Relaxed structures from a DFT study of interstitial H in amorphous In-Ga-Zn oxide (In:Ga:Zn = 4:2:3)

They can include metastable forms and reference structures, such as a clean host or a free molecule. Learned potentials proposed many of the starting structures, and made any amorphous part.

A periodic cell (Ga16In32O96Zn24), relaxed in r2SCAN:
168
Lattice="13.0016 0 0 0 13.0016 0 0 0 13.0016" pbc="T T T"
Ga 11.323 10.208 0.033
In 5.241 1.969 0.184
O 7.803 8.632 0.217
In 7.578 10.667 0.204
O 9.683 6.286 0.646
O 1.428 12.658 0.602
O 12.307 1.72 0.772
O 3.327 2.46 0.789
Zn 9.512 4.378 0.889
O 4.397 7.933 0.883
O 11.123 11.944 0.934
Ga 2.22 3.887 1.007
O 5.753 5.105 1.004
O 2.862 5.565 1.233
Ga 4.239 9.741 1.174
O 12.591 7.13 1.389
O 5.714 10.809 1.402
Zn 1.482 6.93 1.464
O 10.65 9.356 1.521
Zn 12.655 12.931 1.454
Ga 4.474 6.287 1.69
O 6.058 1.083 1.815
In 8.838 7.762 1.846
In 8.1 1.022 1.94
O 8.191 11.753 1.934
Ga 12.504 3.003 2.054
O 11.04 4.115 2.144
O 8.329 3.285 2.219
O 2.891 10.366 2.23
Zn 5.066 12.506 2.252
Zn 9.949 11.046 2.436
Zn 2.026 12.073 2.353
O 1.122 3.729 2.463
Ga 11.95 8.409 2.491
In 6.726 4.532 2.868
O 7.585 6.486 2.933
O 3.377 0.19 3.064
O 9.617 0.892 3.291
O 2.2 7.468 3.252
O 8.594 9.337 3.331
O 0.299 12.339 3.344
Zn 11.127 5.669 3.365
O 10.585 7.509 3.393
O 4.879 6.192 3.471
O 0.025 9.477 3.517
Zn 2.006 9.31 3.553
In 10.024 2.915 3.734
In 7.141 10.782 3.668
Zn 3.832 1.976 3.755
O 12.246 2.384 3.83
O 5.337 3.176 3.855
O 5.547 12.024 4.077
O 12.794 5.67 4.344
O 10.624 11.148 4.261
Ga 12.442 10.998 4.378
Zn 0.469 0.919 4.532
In 0.794 3.899 4.632
O 9.896 4.79 4.633
In 6.522 7.178 4.567
O 2.043 2.246 4.738
O 6.196 9.237 4.728
In 3.266 6.639 4.773
In 9.739 8.646 4.967
In 3.62 12.159 4.991
O 6.947 4.835 5.077
O 2.939 10.118 5.156
In 9.857 12.933 5.227
O 7.893 12.076 5.267
O 4.429 1.135 5.539
Zn 6.258 0.197 5.633
Ga 5.95 3.308 5.603
O 9.885 2.072 5.7
O 2.24 5.13 5.705
Ga 8.624 5.284 5.805
O 12.043 0.328 5.922
O 8.373 7.18 5.892
In 12.926 6.758 6.009
O 4.877 7.301 6.015
O 1.802 12.879 5.996
O 11.456 8.144 6.136
O 12.778 10.683 6.198
In 5.149 9.601 6.431
O 6.866 1.923 6.545
O 12.823 3.289 6.538
Ga 11.549 2.012 6.585
O 1.654 7.804 6.62
In 2.733 1.66 6.661
Ga 2.177 9.573 6.739
O 9.364 9.785 6.724
O 4.95 11.734 6.735
O 4.955 3.717 7.11
Zn 8.19 11.311 7.087
Ga 0.479 12.17 7.094
Zn 3.204 4.501 7.203
O 8.573 4.357 7.355
In 8.743 2.225 7.549
O 9.261 12.906 7.461
In 11.428 9.635 7.598
Zn 5.262 6.614 7.756
O 6.813 9.923 7.837
In 8.301 8.262 7.889
O 3.692 9.216 7.863
O 12.928 5.904 7.966
O 1.658 10.834 7.968
O 2.137 3.062 8.131
O 10.749 2.086 8.262
O 3.758 0.946 8.421
O 6.985 6.729 8.403
Ga 4.771 12.418 8.419
In 0.239 3.881 8.514
O 3.664 5.953 8.497
O 12.941 0.089 8.555
In 5.644 2.339 8.605
In 1.754 7.092 8.703
O 10.231 8.25 8.78
In 10.814 0.114 9.04
O 6.282 0.303 9.011
O 12.989 8.324 9.248
O 10.94 10.971 9.162
In 8.023 5.124 9.261
O 7.581 2.957 9.411
In 11.531 6.769 9.399
Ga 2.714 10.217 9.408
O 10.004 5.417 9.619
O 4.356 11.147 9.732
Zn 2.786 2 9.792
In 6.116 9.765 9.842
O 4.286 3.239 10.025
O 1.726 5.285 9.997
Ga 3.549 4.914 10.095
O 2.517 8.493 10.139
O 8.02 8.871 10.116
O 12.33 3.393 10.242
Zn 0.567 12.575 10.309
Zn 7.479 12.668 10.326
O 9.132 0.549 10.405
In 9.901 9.647 10.426
O 1.474 10.934 10.693
O 1.607 1.198 11.025
Zn 10.883 4.452 11.014
O 5.496 8.289 11.049
O 11.857 0.37 11.118
O 7.337 5.735 11.226
In 0.501 8.849 11.256
In 8.306 2.403 11.37
O 12.066 6.073 11.35
O 6.644 11.295 11.37
O 4.342 5.678 11.557
Zn 7.31 7.645 11.616
O 11.285 8.747 11.728
Zn 4.673 11.625 11.739
In 12.894 2.207 11.8
Zn 0.903 5.576 11.762
In 3.668 7.794 11.839
O 6.463 3.158 12.101
O 9.598 10.907 12.117
O 4.348 0.397 12.198
O 9.861 3.419 12.217
Ga 5.978 4.962 12.162
In 10.186 12.969 12.301
O 1.637 7.353 12.398
O 3.58 10.173 12.472
O 0.987 3.868 12.642
Zn 2.561 0.945 12.749
Zn 1.803 10.999 12.684
O 8.44 0.91 12.906
Zn 11.284 6.973 12.882
O 0.169 10.025 12.989

A periodic cell (Ga16HIn32O96Zn24, charge +1), relaxed in r2SCAN:
169
Lattice="13.0016 0 0 0 13.0016 0 0 0 13.0016" pbc="T T T"
Zn 11.399 6.628 0.015
Ga 11.601 10.243 0.086
O 7.879 8.603 0.163
In 7.501 10.664 0.205
O 0.347 9.681 0.267
In 5.239 1.895 0.399
O 1.333 12.53 0.587
O 3.285 2.483 0.717
O 9.709 6.194 0.662
O 12.404 1.732 0.824
Zn 9.49 4.266 0.86
O 4.592 7.86 0.867
O 11.166 11.888 0.878
Ga 2.202 3.914 1.011
O 5.735 4.975 1.015
Ga 4.294 9.643 1.232
O 2.895 5.542 1.295
O 10.707 9.282 1.393
O 12.61 6.948 1.516
Zn 1.543 6.956 1.454
O 5.782 10.666 1.542
Zn 12.62 12.948 1.522
Ga 4.515 6.23 1.707
In 8.866 7.723 1.837
O 8.22 11.748 1.902
In 8.113 0.947 2.029
O 6.071 1.056 2.042
Ga 12.542 2.987 2.133
O 11.071 4.095 2.114
O 8.33 3.279 2.24
O 2.926 10.366 2.208
Zn 4.931 12.458 2.164
Zn 2.009 12.055 2.344
Ga 11.998 8.392 2.436
Zn 9.9 10.891 2.385
O 1.154 3.726 2.497
In 6.744 4.535 2.901
O 7.535 6.513 2.91
O 3.273 0.243 3.083
O 9.859 0.965 3.105
O 2.296 7.53 3.184
O 8.589 9.372 3.246
Zn 11.178 5.702 3.287
O 10.598 7.553 3.371
O 0.291 12.362 3.384
O 4.875 6.135 3.499
Zn 2.007 9.342 3.545
O 0.024 9.462 3.513
In 7.042 10.77 3.594
Zn 3.855 1.988 3.74
In 10.028 2.986 3.702
O 12.311 2.394 3.922
O 5.351 3.188 3.86
O 5.362 11.897 4.025
O 10.634 11.102 4.233
O 12.79 5.686 4.346
Ga 12.457 10.991 4.37
Zn 0.583 0.954 4.564
O 9.897 4.866 4.574
In 6.449 7.206 4.567
In 0.824 3.94 4.678
O 2.143 2.351 4.782
In 3.218 6.641 4.753
O 6.153 9.252 4.752
O 7.867 12.404 4.831
In 9.723 8.727 4.906
In 3.541 12.196 5.027
In 9.869 12.985 4.998
O 6.966 4.83 5.138
O 2.814 10.178 5.196
Zn 6.215 0.205 5.358
O 4.491 1.086 5.507
O 9.893 2.107 5.641
Ga 5.929 3.318 5.606
O 2.173 5.225 5.799
Ga 8.65 5.357 5.782
O 8.339 7.23 5.793
O 1.763 0.032 6.033
O 11.983 0.298 6.008
In 12.772 6.738 6.033
O 4.776 7.303 6.023
O 11.288 8.126 6.23
O 12.894 10.678 6.189
In 4.825 9.545 6.335
Ga 11.553 2.052 6.533
O 1.436 7.902 6.49
O 6.893 2.024 6.612
O 12.808 3.344 6.573
In 2.877 1.805 6.682
Ga 1.791 9.732 6.696
O 9.24 9.811 6.657
H 8.032 0.193 6.807
O 4.874 11.644 6.787
O 4.744 3.494 7.013
Ga 0.425 12.328 7.136
O 8.903 0.135 7.234
Zn 3.269 4.668 7.235
O 8.824 4.564 7.407
In 8.764 2.48 7.494
In 8.185 8.284 7.697
In 11.519 9.605 7.663
Zn 8.9 11.316 7.736
O 3.272 9.158 7.848
O 6.162 9.028 7.915
O 12.822 6 8.026
Zn 5.326 7.102 7.956
O 1.548 11.02 8.03
O 10.711 2.131 8.219
O 2.161 3.159 8.16
O 3.746 0.966 8.447
Ga 4.75 12.426 8.429
In 0.307 4.018 8.515
O 3.767 6.109 8.499
O 7.115 6.688 8.482
In 1.829 7.266 8.541
In 5.663 2.318 8.607
O 0.025 0.254 8.67
O 10.719 11.284 8.761
O 9.947 8.424 8.985
O 12.878 8.54 9.027
O 6.237 0.303 9.121
In 11.003 0.389 9.275
O 7.991 10.62 9.327
O 7.606 3.035 9.394
In 8.079 5.162 9.366
In 11.457 6.965 9.42
Ga 2.59 10.232 9.399
O 4.258 11.145 9.742
Zn 2.785 2.094 9.782
In 6.046 9.845 9.838
O 1.738 5.39 9.901
O 10.032 5.574 9.867
O 4.315 3.326 9.972
Ga 3.57 5.003 10.033
O 2.397 8.488 10.202
Zn 7.564 12.416 10.25
O 12.402 3.408 10.256
In 9.811 10.062 10.347
O 9.142 0.557 10.397
Zn 0.706 12.615 10.38
Zn 10.781 4.168 10.803
O 1.467 10.934 10.805
O 5.621 8.227 10.978
O 1.722 1.232 11.111
O 11.886 0.43 11.243
In 0.484 8.725 11.298
In 8.182 2.305 11.358
O 7.288 5.615 11.353
O 12.329 6.74 11.357
O 11.5 9.569 11.391
O 6.454 11.274 11.465
O 4.322 5.679 11.561
Zn 1.005 5.664 11.706
In 3.735 7.823 11.839
Zn 4.563 11.603 11.775
In 12.996 2.248 11.869
Zn 7.114 7.422 11.938
O 6.3 2.981 12.059
O 9.261 11.087 12.054
O 9.783 3.352 12.152
Ga 5.863 4.791 12.164
In 10.12 12.985 12.368
O 1.782 7.324 12.488
O 3.63 10.02 12.507
O 0.943 3.994 12.651
Zn 1.837 10.814 12.798
Zn 2.534 0.855 12.903
O 4.323 0.05 12.957
O 8.399 0.951 12.971

A periodic cell (Ga16HIn32O96Zn24, charge +1), relaxed in HSE06:
169
Lattice="13.0016 0 0 0 13.0016 0 0 0 13.0016" pbc="T T T"
Zn 11.399 6.655 0.035
Ga 11.577 10.22 0.069
O 7.834 8.633 0.242
O 0.335 9.698 0.208
In 5.167 1.888 0.266
In 7.478 10.694 0.251
O 1.398 12.549 0.598
O 9.698 6.229 0.669
O 12.409 1.74 0.812
O 3.252 2.447 0.8
O 11.185 11.885 0.838
Zn 9.468 4.298 0.856
O 4.542 7.9 0.866
Ga 2.181 3.898 1.031
O 5.775 5.073 1.006
Ga 4.268 9.69 1.206
O 2.904 5.519 1.3
O 10.719 9.278 1.411
Zn 1.556 6.943 1.455
O 12.625 6.969 1.515
O 5.708 10.773 1.474
Zn 12.658 12.935 1.468
Ga 4.505 6.263 1.687
O 6.055 1.044 1.872
In 8.861 7.735 1.861
In 8.087 1.009 1.958
O 8.194 11.759 1.989
Ga 12.505 2.984 2.134
O 11.037 4.096 2.127
O 8.291 3.308 2.244
O 2.928 10.355 2.236
Zn 2.068 12.07 2.35
Zn 5.091 12.442 2.345
Zn 9.914 10.895 2.357
O 1.103 3.752 2.5
Ga 12.002 8.385 2.456
In 6.709 4.565 2.902
O 7.561 6.53 2.949
O 3.393 0.158 3.135
O 9.802 1.018 3.055
O 2.314 7.497 3.205
Zn 11.169 5.682 3.333
O 8.636 9.374 3.316
O 10.608 7.537 3.38
O 0.327 12.358 3.355
O 4.909 6.15 3.471
O 0.053 9.438 3.516
Zn 2.045 9.311 3.562
In 9.983 3.004 3.708
Zn 3.847 1.967 3.775
In 7.22 10.821 3.832
O 12.277 2.389 3.911
O 5.348 3.175 3.862
O 10.704 11.152 4.155
O 5.568 11.995 4.18
Ga 12.508 10.979 4.343
O 12.774 5.667 4.401
Zn 0.56 0.938 4.555
O 9.883 4.846 4.614
In 6.464 7.234 4.568
In 0.81 3.923 4.677
In 3.262 6.585 4.729
O 2.102 2.315 4.77
O 6.189 9.277 4.805
In 10.016 0.013 4.877
In 9.732 8.638 4.947
O 6.945 4.834 5.119
In 3.626 12.186 5.086
O 8.044 12.377 5.115
O 2.861 10.176 5.212
Zn 6.301 0.286 5.553
O 4.453 1.101 5.571
O 9.883 2.057 5.636
Ga 5.919 3.33 5.608
O 2.226 5.173 5.753
Ga 8.614 5.318 5.804
O 8.34 7.197 5.822
O 11.995 0.319 5.961
O 4.79 7.304 5.995
O 1.769 12.991 6.026
In 12.78 6.734 6.064
O 12.881 10.669 6.175
O 11.305 8.117 6.257
In 4.844 9.53 6.379
O 6.882 2 6.539
Ga 11.534 2.054 6.543
O 1.428 7.889 6.531
H 8.333 0.045 6.629
O 12.802 3.329 6.576
In 2.803 1.761 6.687
Ga 1.827 9.706 6.696
O 9.228 9.774 6.652
O 4.883 11.629 6.832
O 4.821 3.545 7.068
Ga 0.427 12.29 7.112
Zn 3.273 4.634 7.238
O 8.749 4.471 7.398
O 8.831 0.159 7.468
In 8.723 2.391 7.504
In 8.184 8.265 7.718
In 11.526 9.592 7.683
Zn 8.897 11.288 7.721
Zn 5.33 7.061 7.93
O 6.171 8.998 7.942
O 3.281 9.136 7.854
O 12.82 5.99 8.037
O 1.546 10.986 8.013
O 2.147 3.154 8.137
O 10.698 2.129 8.219
O 3.693 0.957 8.448
O 7.118 6.65 8.445
In 0.3 4.014 8.509
O 3.757 6.1 8.492
Ga 4.711 12.434 8.46
O 12.961 0.207 8.617
In 5.625 2.328 8.638
In 1.833 7.257 8.56
O 10.715 11.241 8.776
O 9.934 8.416 8.992
O 12.859 8.522 9.041
O 6.176 0.335 9.14
In 10.946 0.361 9.231
In 8.058 5.133 9.347
O 7.983 10.601 9.336
O 7.574 3.015 9.403
In 11.444 6.961 9.426
Ga 2.578 10.229 9.399
O 4.263 11.101 9.713
Zn 2.776 2.087 9.793
O 10.012 5.569 9.788
In 6.046 9.837 9.849
O 1.747 5.399 9.898
O 4.284 3.329 9.989
Ga 3.574 5.017 10.04
O 2.373 8.495 10.204
Zn 7.528 12.421 10.208
O 12.389 3.468 10.255
Zn 0.657 12.638 10.343
O 9.119 0.54 10.398
In 9.787 10.052 10.353
Zn 10.742 4.191 10.773
O 1.441 10.961 10.764
O 5.61 8.253 11.013
O 1.6 1.285 11.056
O 11.838 0.451 11.201
O 7.297 5.667 11.329
In 0.46 8.702 11.292
In 8.18 2.301 11.355
O 12.31 6.722 11.355
O 11.452 9.504 11.397
O 6.473 11.258 11.472
O 4.34 5.702 11.551
Zn 0.996 5.651 11.697
Zn 4.58 11.607 11.748
In 3.72 7.841 11.84
In 12.927 2.284 11.854
Zn 7.11 7.46 11.971
O 6.345 3.041 12.097
O 9.747 3.393 12.133
O 9.263 11.046 12.094
Ga 5.896 4.84 12.166
O 4.257 0.337 12.314
In 10.116 12.947 12.327
O 1.78 7.317 12.477
O 3.605 10.062 12.488
O 0.946 3.983 12.651
Zn 1.806 10.848 12.738
Zn 2.487 0.904 12.797
O 8.441 0.946 12.946

A periodic cell (Ga16HIn32O96Zn24, charge +1), relaxed in r2SCAN:
169
Lattice="13.0016 0 0 0 13.0016 0 0 0 13.0016" pbc="T T T"
O 8.473 0.923 0.078
Ga 11.252 10.217 0.051
O 7.874 8.616 0.245
In 7.568 10.669 0.293
Zn 9.953 4.445 0.388
O 9.752 6.318 0.55
In 5.233 2.031 0.582
O 1.44 12.56 0.691
O 12.365 1.764 0.804
O 4.623 7.837 0.871
O 11.175 11.992 0.941
O 3.261 2.412 1.03
O 5.693 4.848 1.045
Ga 2.194 3.904 1.106
O 12.607 7.213 1.346
Ga 4.284 9.602 1.273
O 2.886 5.538 1.384
Zn 1.515 6.958 1.499
Zn 12.709 12.972 1.473
O 10.612 9.462 1.633
O 5.748 10.689 1.578
Ga 4.542 6.192 1.689
Zn 4.78 12.389 1.792
In 8.897 7.715 1.885
O 6.037 0.902 2.075
In 8.105 0.934 2.109
Ga 12.439 3.023 2.122
O 10.931 4.091 2.072
O 8.228 11.669 2.072
O 2.908 10.273 2.268
O 1.031 3.801 2.507
Ga 11.955 8.441 2.488
Zn 10.101 11.322 2.493
Zn 1.975 11.946 2.454
O 8.206 3.02 2.554
O 7.607 6.408 2.897
In 6.743 4.477 2.981
O 3.394 0.064 3.093
O 2.243 7.462 3.283
O 9.723 0.722 3.393
Zn 11.038 5.632 3.379
O 10.594 7.52 3.396
O 0.267 12.347 3.426
O 4.993 6.214 3.464
O 8.29 9.046 3.536
H 5.775 0.106 3.583
O 0.048 9.451 3.569
Zn 3.713 1.952 3.675
Zn 2.044 9.277 3.664
In 7.137 10.786 3.747
In 9.962 2.87 3.795
O 5.187 3.168 3.811
O 12.193 2.413 3.887
O 5.712 12.303 4.146
O 12.72 5.671 4.348
In 6.574 7.459 4.396
O 10.627 11.039 4.369
Ga 12.468 10.963 4.437
Zn 0.454 0.959 4.603
O 5.805 9.42 4.59
O 2.034 2.297 4.734
In 0.776 3.943 4.678
O 9.858 4.771 4.664
In 3.359 6.574 4.731
In 9.773 8.695 4.981
O 6.947 4.574 5.127
In 3.622 12.246 5.076
O 2.852 10.251 5.245
In 9.883 12.911 5.361
O 4.463 1.154 5.549
O 7.949 11.928 5.514
Ga 5.842 3.104 5.555
O 9.921 2.09 5.803
O 2.214 5.211 5.766
Ga 8.534 5.226 5.818
O 8.287 7.141 5.829
O 1.797 0.022 6.049
Zn 6.362 0.062 5.968
In 12.879 6.784 5.992
O 4.902 7.307 5.986
O 12.039 0.384 6.062
O 11.368 8.13 6.246
O 12.917 10.698 6.251
In 4.793 9.506 6.399
O 1.482 7.97 6.539
O 6.856 1.851 6.633
O 12.851 3.342 6.619
In 2.828 1.806 6.681
Ga 11.551 2.106 6.735
Ga 1.794 9.801 6.737
O 9.347 9.734 6.792
O 4.973 11.69 6.81
O 4.821 3.499 7.049
Zn 3.352 4.686 7.203
Ga 0.449 12.36 7.166
O 8.637 4.397 7.436
Zn 8.476 11.342 7.425
O 9.388 0.053 7.551
In 8.704 2.276 7.58
In 8.246 8.18 7.737
In 11.485 9.569 7.744
Zn 5.427 7.016 7.875
O 6.245 9.028 7.876
O 3.295 9.209 7.896
O 12.912 6.048 7.988
O 1.609 11.093 8.063
O 2.262 3.188 8.15
O 3.737 0.97 8.49
O 10.689 2.287 8.464
In 0.464 4.112 8.504
O 3.821 6.135 8.471
Ga 4.737 12.438 8.491
O 12.942 0.327 8.629
O 7.128 6.684 8.633
In 1.851 7.328 8.589
In 5.643 2.331 8.659
O 9.947 8.266 9.032
O 6.263 0.293 9.097
O 12.865 8.514 9.137
O 11.037 11.065 9.137
In 10.858 0.207 9.159
O 8.043 10.635 9.298
In 8.097 5.09 9.404
In 11.474 6.825 9.437
O 7.577 2.957 9.479
Ga 2.621 10.308 9.452
Zn 2.803 2.139 9.82
O 10.099 5.351 9.757
In 6.13 9.807 9.831
O 4.372 11.114 9.764
O 1.826 5.462 9.909
O 4.342 3.361 10.027
Ga 3.643 5.061 10.029
Zn 10.723 3.589 10.081
O 12.609 3.517 10.239
Zn 7.582 12.399 10.218
O 2.38 8.581 10.255
Zn 0.664 12.739 10.327
In 9.807 9.91 10.384
O 9.121 0.518 10.491
O 1.682 11.232 10.783
O 5.657 8.268 11.048
O 11.891 0.504 11.171
O 1.742 1.315 11.16
O 12.444 6.624 11.287
In 0.394 8.617 11.324
In 8.17 2.254 11.447
O 7.345 5.599 11.427
O 6.564 11.262 11.532
O 4.376 5.717 11.58
Zn 1.049 5.615 11.731
O 11.068 8.86 11.729
Zn 4.633 11.586 11.792
In 12.974 2.313 11.852
O 9.942 3.248 11.895
In 3.735 7.87 11.852
Zn 7.141 7.42 11.99
O 6.302 2.954 12.133
Ga 5.893 4.784 12.184
O 9.526 11.009 12.184
In 10.215 0.067 12.363
O 1.805 7.344 12.528
O 3.622 10.064 12.564
O 1.07 3.952 12.659
Zn 1.792 10.9 12.705
Zn 11.309 7.061 12.798
O 4.382 0.13 12.906
Zn 2.564 0.895 12.894
O 0.108 9.979 12.897

A periodic cell (Ga16HIn32O96Zn24, charge +1), relaxed in HSE06:
169
Lattice="13.0016 0 0 0 13.0016 0 0 0 13.0016" pbc="T T T"
Ga 11.235 10.206 0.02
O 8.509 0.949 0.079
O 7.857 8.614 0.267
In 7.546 10.656 0.303
Zn 9.935 4.433 0.436
In 5.223 1.983 0.531
O 9.745 6.312 0.593
O 1.438 12.554 0.69
O 12.382 1.769 0.815
O 3.272 2.439 0.926
O 4.585 7.842 0.866
O 11.168 11.978 0.92
O 5.721 4.898 1.046
Ga 2.188 3.902 1.101
O 12.622 7.256 1.331
Ga 4.264 9.609 1.26
O 2.883 5.533 1.38
Zn 1.522 6.96 1.491
Zn 12.7 12.963 1.459
O 10.629 9.454 1.613
O 5.729 10.683 1.552
Ga 4.535 6.199 1.681
Zn 4.796 12.388 1.805
In 8.881 7.714 1.899
O 6.049 0.915 2.045
In 8.107 0.966 2.092
Ga 12.461 3.019 2.138
O 10.956 4.087 2.094
O 8.213 11.673 2.065
O 2.907 10.284 2.27
Zn 1.989 11.971 2.449
O 8.216 3.058 2.537
O 1.067 3.76 2.533
Ga 11.95 8.445 2.494
Zn 10.082 11.273 2.468
O 7.589 6.433 2.923
In 6.745 4.487 2.975
O 3.413 0.064 3.12
O 2.243 7.468 3.291
O 9.677 0.774 3.407
Zn 11.06 5.628 3.407
O 10.603 7.516 3.398
O 0.278 12.355 3.422
O 4.979 6.215 3.456
O 8.352 9.085 3.526
H 5.804 0.096 3.57
O 0.037 9.47 3.558
Zn 2.033 9.286 3.654
Zn 3.744 1.939 3.763
In 9.964 2.883 3.799
O 5.223 3.155 3.85
In 7.184 10.795 3.787
O 12.198 2.421 3.898
O 5.734 12.302 4.136
O 10.634 11.101 4.346
O 12.734 5.655 4.397
In 6.55 7.435 4.421
Ga 12.461 10.981 4.428
Zn 0.446 0.954 4.611
O 5.876 9.414 4.633
In 0.788 3.928 4.7
O 9.857 4.77 4.671
In 3.355 6.56 4.714
O 2.029 2.276 4.78
In 9.763 8.646 4.995
O 6.948 4.626 5.117
In 3.626 12.231 5.089
O 2.858 10.242 5.252
In 9.886 12.932 5.346
O 7.964 11.944 5.518
O 4.443 1.124 5.591
Ga 5.886 3.151 5.583
O 2.255 5.186 5.747
O 9.934 2.096 5.808
Ga 8.541 5.231 5.825
O 8.29 7.143 5.833
Zn 6.363 0.077 5.955
In 12.87 6.774 6.028
O 4.886 7.313 5.97
O 12.044 0.387 6.058
O 1.806 12.983 6.084
O 12.894 10.69 6.238
O 11.366 8.116 6.254
In 4.812 9.508 6.406
O 6.878 1.864 6.614
O 12.851 3.334 6.639
O 1.461 7.958 6.588
In 2.805 1.759 6.711
Ga 11.555 2.095 6.747
Ga 1.807 9.784 6.743
O 9.346 9.71 6.784
O 4.986 11.686 6.808
O 4.873 3.521 7.078
Zn 3.366 4.665 7.207
Ga 0.428 12.328 7.162
O 8.615 4.381 7.427
Zn 8.511 11.336 7.42
O 9.407 0.054 7.542
In 8.715 2.274 7.574
In 8.237 8.175 7.739
In 11.482 9.556 7.741
Zn 5.416 7.011 7.866
O 6.247 9.011 7.885
O 3.313 9.233 7.885
O 12.909 6.03 8.007
O 2.263 3.179 8.143
O 1.534 11.027 8.083
O 3.746 0.966 8.505
O 10.684 2.275 8.468
In 0.468 4.1 8.509
O 3.807 6.137 8.472
Ga 4.76 12.445 8.484
O 12.915 0.299 8.617
O 7.129 6.659 8.595
In 1.837 7.319 8.61
In 5.656 2.339 8.667
O 9.927 8.256 9.03
O 6.273 0.312 9.089
O 11.009 11.051 9.116
In 10.848 0.199 9.162
O 12.825 8.487 9.15
O 8.037 10.625 9.3
In 8.087 5.085 9.396
In 11.45 6.816 9.439
Ga 2.63 10.328 9.445
O 7.582 2.959 9.484
O 10.086 5.341 9.708
O 4.41 11.104 9.732
Zn 2.821 2.149 9.826
In 6.134 9.803 9.828
O 1.834 5.458 9.911
O 4.352 3.373 10.02
Ga 3.654 5.071 10.032
Zn 10.724 3.594 10.086
O 12.611 3.516 10.238
O 2.35 8.608 10.242
Zn 7.575 12.39 10.22
Zn 0.679 12.785 10.316
In 9.803 9.9 10.371
O 9.114 0.515 10.496
O 1.838 11.38 10.765
O 5.639 8.28 11.045
O 11.874 0.52 11.171
O 1.72 1.369 11.161
O 12.409 6.604 11.288
In 0.366 8.561 11.313
In 8.184 2.263 11.448
O 7.328 5.611 11.408
O 6.563 11.251 11.539
O 4.384 5.723 11.579
Zn 1.025 5.597 11.718
O 11.019 8.832 11.727
In 3.721 7.879 11.847
Zn 4.617 11.566 11.773
In 12.955 2.327 11.864
O 9.921 3.285 11.895
Zn 7.117 7.429 11.996
O 6.319 2.96 12.152
Ga 5.9 4.787 12.191
O 9.52 10.998 12.167
In 10.207 0.042 12.35
O 1.798 7.335 12.498
O 3.603 10.047 12.553
O 1.004 3.97 12.704
O 0.083 10.023 12.75
Zn 1.78 10.921 12.656
Zn 11.284 7.065 12.815
O 4.371 0.107 12.899
Zn 2.553 0.886 12.871
